Relaxed crystal structures

Mn3CoN (Pm-3m), relaxed in r2SCAN:
{"group": "Pm-3m", "cell": {"a": 3.921}, "sites": [["Co", "1a", 0, 0, 0], ["N", "1b", 0.5, 0.5, 0.5], ["Mn", "3c", 0, 0.5, 0.5]]}
